Relaxed crystal structures

RbCrCl3 (P21/c), relaxed in r2SCAN+U+rVV10:
{"group": "P2_1/c", "cell": {"a": 4.05, "b": 14.401, "c": 8.819, "beta": 94.2}, "sites": [["Rb", "4e", 0.776, 0.1719, 0.5639], ["Cr", "4e", 0.2361, 0.0503, 0.159], ["Cl", "4e", 0.2679, 0.1997, 0.2697], ["Cl", "4e", 0.6974, 0.9954, 0.3207], ["Cl", "4e", 0.8045, 0.0992, 0.9668]]}

Rb2CrCl4 (P21/c), relaxed in r2SCAN+U+rVV10:
{"group": "P2_1/c", "cell": {"a": 4.329, "b": 12.204, "c": 7.856, "beta": 90.78}, "sites": [["Cr", "2a", 0, 0, 0], ["Rb", "4e", 0.4837, 0.3245, 0.0831], ["Cl", "4e", -0.0136, 0.1798, 0.8831], ["Cl", "4e", 0.3877, 0.057, 0.207]]}

Rb4Cr3Cl10 (P-1), relaxed in r2SCAN+U+rVV10:
{"group": "P-1", "cell": {"a": 4.14, "b": 13.7, "c": 8.381, "alpha": 78.67, "beta": 93.29, "gamma": 82.24}, "sites": [["Cr", "2i", 0.2094, 0.0525, 0.1477], ["Cr", "1g", 0, 0.5, 0.5], ["Rb", "2i", 0.6837, 0.1958, 0.5116], ["Rb", "2i", 0.6031, 0.351, 0.9607], ["Cl", "2i", 0.1679, 0.2151, 0.2057], ["Cl", "2i", 0.7005, -0.0058, 0.3268], ["Cl", "2i", 0.759, 0.1089, 0.9301], ["Cl", "2i", 0.0997, 0.3357, 0.672], ["Cl", "2i", 0.6227, 0.4432, 0.3173]]}

Rb4Cr3Cl10 (P-1), relaxed in r2SCAN+U+rVV10:
{"group": "P-1", "cell": {"a": 4.174, "b": 13.297, "c": 8.8, "alpha": 73.02, "beta": 97.34, "gamma": 92.46}, "sites": [["Cr", "2i", 0.2251, 0.0524, 0.1438], ["Cr", "1g", 0, 0.5, 0.5], ["Rb", "2i", 0.8071, 0.2005, 0.4831], ["Rb", "2i", 0.6889, 0.362, 0.9388], ["Cl", "2i", 0.2447, 0.2185, 0.1888], ["Cl", "2i", 0.6943, -0.0074, 0.3274], ["Cl", "2i", 0.8128, 0.1135, 0.9168], ["Cl", "2i", 0.3604, 0.3549, 0.5963], ["Cl", "2i", 0.8622, 0.4568, 0.2529]]}

Rb4Cr3Cl10 (I4/mmm), relaxed in r2SCAN+U+rVV10:
{"group": "I4/mmm", "cell": {"a": 4.96, "c": 35.671}, "sites": [["Cr", "2a", 0, 0, 0], ["Cr", "4e", 0, 0, 0.1397], ["Rb", "4e", 0, 0, 0.4314], ["Rb", "4e", 0, 0, 0.2993], ["Cl", "4c", 0, 0.5, 0], ["Cl", "4e", 0, 0, 0.0715], ["Cl", "8g", 0, 0.5, 0.1383], ["Cl", "4e", 0, 0, 0.2083]]}

Rb4Cr3Cl10 (C2), relaxed in r2SCAN+U+rVV10:
{"group": "C2", "cell": {"a": 18.309, "b": 7.073, "c": 8.978, "beta": 128.34}, "sites": [["Cr", "2a", 0, 0, 0], ["Cr", "4c", 0.1922, -0.0193, 0.0955], ["Rb", "4c", 0.3187, 0.481, 0.4064], ["Rb", "4c", 0.9495, 0.4783, 0.1977], ["Cl", "4c", 0.3386, -0.018, 0.4072], ["Cl", "4c", 0.9524, -0.0242, 0.2335], ["Cl", "4c", 0.1145, 0.2375, 0.1904], ["Cl", "4c", 0.1203, 0.7598, 0.1821], ["Cl", "4c", 0.248, 0.2138, 0.0016]]}
